Relaxed point defects in TiCuRh2 (P4/mmm)

Each is one defect in a periodic cell, named by the atoms that it adds and removes. Nearby atoms may have rearranged, and its site needn't be the most stable one. Unless it was free, the lattice is the bulk crystal's, which may come from another functional.

One Ti vacancy (Cu16Rh32Ti15), relaxed in r2SCAN:
63
Lattice="6.1679 6.1679 -5.7078 6.1679 -6.1679 -5.7078 -6.1679 -6.1679 -5.7078" pbc="T T T"
Rh 4.63 -4.63 -15.671
Cu 3.089 -6.168 -14.26
Cu 6.168 -3.089 -14.26
Rh 4.626 -4.626 -12.863
Ti 3.071 -6.168 -11.416
Ti 3.064 -3.064 -11.416
Ti 6.168 -3.071 -11.416
Rh -1.534 -7.711 -9.96
Rh 1.534 -7.711 -9.96
Rh -1.534 -4.624 -9.96
Rh 1.534 -4.624 -9.96
Rh 4.626 -4.626 -9.969
Rh -1.538 -1.538 -9.963
Rh 1.538 -1.538 -9.963
Rh 4.624 -1.534 -9.96
Rh 7.711 -1.534 -9.96
Rh 1.538 1.538 -9.963
Rh 4.624 1.534 -9.96
Rh 7.711 1.534 -9.96
Cu 0 -6.168 -8.562
Cu 3.089 -6.168 -8.571
Cu 0 -3.079 -8.552
Cu 3.084 -3.084 -8.562
Cu 6.168 -3.089 -8.571
Cu 0 0 -8.585
Cu 3.079 0 -8.552
Cu 6.168 0 -8.562
Rh -1.543 -7.702 -7.163
Rh 1.543 -7.702 -7.163
Rh -1.543 -4.634 -7.163
Rh 1.543 -4.634 -7.163
Rh 4.63 -4.63 -7.161
Rh -1.541 -1.541 -7.155
Rh 1.541 -1.541 -7.155
Rh 4.634 -1.543 -7.163
Rh 7.702 -1.543 -7.163
Rh 1.541 1.541 -7.155
Rh 4.634 1.543 -7.163
Rh 7.702 1.543 -7.163
Ti -3.181 -6.168 -5.708
Ti 0 -6.168 -5.708
Ti 3.181 -6.168 -5.708
Ti 6.168 -3.181 -5.708
Ti -3.104 -3.104 -5.708
Ti 0 -3.097 -5.708
Ti 3.104 -3.104 -5.708
Ti 0 0 -5.708
Ti 3.097 0 -5.708
Ti 6.168 0 -5.708
Ti 3.104 3.104 -5.708
Ti 6.168 3.181 -5.708
Rh -1.541 -1.541 -4.261
Rh 1.541 -1.541 -4.261
Rh 1.541 1.541 -4.261
Cu -3.084 -3.084 -2.854
Cu 0 -3.079 -2.863
Cu 3.084 -3.084 -2.854
Cu 3.079 0 -2.863
Cu 3.084 3.084 -2.854
Cu 0 0 -2.831
Rh -1.538 -1.538 -1.453
Rh 1.538 -1.538 -1.453
Rh 1.538 1.538 -1.453

One Rh vacancy (Cu16Rh31Ti16), relaxed in r2SCAN:
63
Lattice="6.1679 6.1679 -5.7078 6.1679 -6.1679 -5.7078 -6.1679 -6.1679 -5.7078" pbc="T T T"
Cu 6.326 -3.242 -14.401
Cu 3.1 -6.143 -14.262
Cu 3.1 -3.108 -14.262
Rh 4.713 -4.626 -12.877
Rh 4.682 -1.598 -12.877
Rh 7.71 -1.629 -12.877
Ti 3.089 -6.162 -11.439
Ti 3.089 -3.09 -11.439
Ti 6.157 -3.073 -11.348
Rh 1.542 -7.705 -9.998
Rh 1.542 -4.626 -9.979
Rh 1.542 -1.546 -9.998
Rh 7.71 1.542 -9.979
Rh -1.485 -7.767 -9.945
Rh -1.514 -4.626 -9.945
Rh 4.598 -4.626 -9.945
Rh -1.485 -1.485 -9.945
Rh 4.569 -1.485 -9.945
Rh 7.71 -1.514 -9.945
Cu 0.158 0.158 -8.693
Cu 2.926 0.158 -8.693
Cu 2.926 2.926 -8.693
Cu -3.047 -6.204 -8.554
Cu 0.024 -6.184 -8.554
Cu 3.06 -6.184 -8.554
Cu 0.024 -3.068 -8.554
Cu 3.06 -3.068 -8.554
Cu -3.047 -3.047 -8.554
Cu 6.131 -3.047 -8.554
Cu 6.152 0.024 -8.554
Cu 6.152 3.06 -8.554
Rh -1.531 -4.626 -7.18
Rh 1.542 -4.626 -7.175
Rh 4.615 -4.626 -7.18
Rh -1.486 -1.486 -7.169
Rh 1.542 -1.455 -7.169
Rh 4.57 -1.486 -7.169
Rh 7.71 -1.531 -7.18
Rh 4.539 1.542 -7.169
Rh 7.71 1.542 -7.175
Rh 4.57 4.57 -7.169
Rh 1.542 1.542 -7.037
Ti -3.088 -6.163 -5.726
Ti 0.006 -6.173 -5.731
Ti 3.078 -6.173 -5.731
Ti -3.088 -3.088 -5.726
Ti 0.006 -3.079 -5.731
Ti 3.078 -3.079 -5.731
Ti 6.172 -3.088 -5.726
Ti 6.163 0.006 -5.731
Ti 6.163 3.078 -5.731
Ti -0.011 -0.011 -5.64
Ti 3.095 -0.011 -5.64
Ti 3.095 3.095 -5.64
Rh -1.538 -4.626 -4.29
Rh 4.621 -4.626 -4.29
Rh -1.599 -1.599 -4.238
Rh 1.542 -1.57 -4.237
Rh 1.542 1.542 -4.186
Cu -0.037 -0.037 -2.847
Rh 1.542 -1.553 -1.473
Rh 1.542 1.542 -1.43
Ti 0.004 0.004 -0.018

One Cu vacancy (Cu15Rh32Ti16), relaxed in r2SCAN:
63
Lattice="6.1679 6.1679 -5.7078 6.1679 -6.1679 -5.7078 -6.1679 -6.1679 -5.7078" pbc="T T T"
Rh 4.685 -4.685 -15.649
Cu 3.131 -3.131 -14.269
Rh 4.685 -4.685 -12.89
Ti 0 -9.262 -11.396
Ti 3.094 -6.168 -11.435
Ti 0 -3.074 -11.396
Ti 3.084 -3.084 -11.416
Ti 6.168 -3.094 -11.435
Ti 3.074 0 -11.396
Ti 9.262 0 -11.396
Rh -1.546 -7.709 -9.961
Rh 1.546 -7.709 -9.961
Rh -1.546 -4.626 -9.961
Rh 1.546 -4.626 -9.961
Rh 4.607 -4.607 -9.952
Rh 4.626 -1.546 -9.961
Rh 7.709 -1.546 -9.961
Rh 4.626 1.546 -9.961
Rh 7.709 1.546 -9.961
Rh -1.483 -1.483 -9.942
Rh 1.483 -1.483 -9.942
Rh 1.483 1.483 -9.942
Cu 0 -9.234 -8.562
Cu 0 -6.168 -8.562
Cu 3.089 -6.168 -8.562
Cu 0 -3.102 -8.562
Cu 6.168 -3.089 -8.562
Cu -3.037 -3.037 -8.562
Cu 3.037 -3.037 -8.562
Cu 3.102 0 -8.562
Cu 6.168 0 -8.562
Cu 9.234 0 -8.562
Cu 3.037 3.037 -8.562
Rh -1.546 -7.709 -7.162
Rh 1.546 -7.709 -7.162
Rh -1.546 -4.626 -7.162
Rh 1.546 -4.626 -7.162
Rh 4.607 -4.607 -7.171
Rh -1.483 -1.483 -7.182
Rh 1.483 -1.483 -7.182
Rh 4.626 -1.546 -7.162
Rh 7.709 -1.546 -7.162
Rh 1.483 1.483 -7.182
Rh 4.626 1.546 -7.162
Rh 7.709 1.546 -7.162
Ti 0 -6.168 -5.708
Ti -3.084 -3.084 -5.708
Ti 0 -3.074 -5.727
Ti 3.084 -3.084 -5.708
Ti 0 0 -5.66
Ti 3.074 0 -5.727
Ti 6.168 0 -5.708
Ti 3.084 3.084 -5.708
Rh -1.561 -1.561 -4.244
Rh 1.561 -1.561 -4.244
Rh 1.561 1.561 -4.244
Cu 0 -3.079 -2.854
Cu 0 0 -2.854
Cu 3.079 0 -2.854
Rh -1.561 -1.561 -1.463
Rh 1.561 -1.561 -1.463
Rh 1.561 1.561 -1.463
Ti 0 0 -0.048
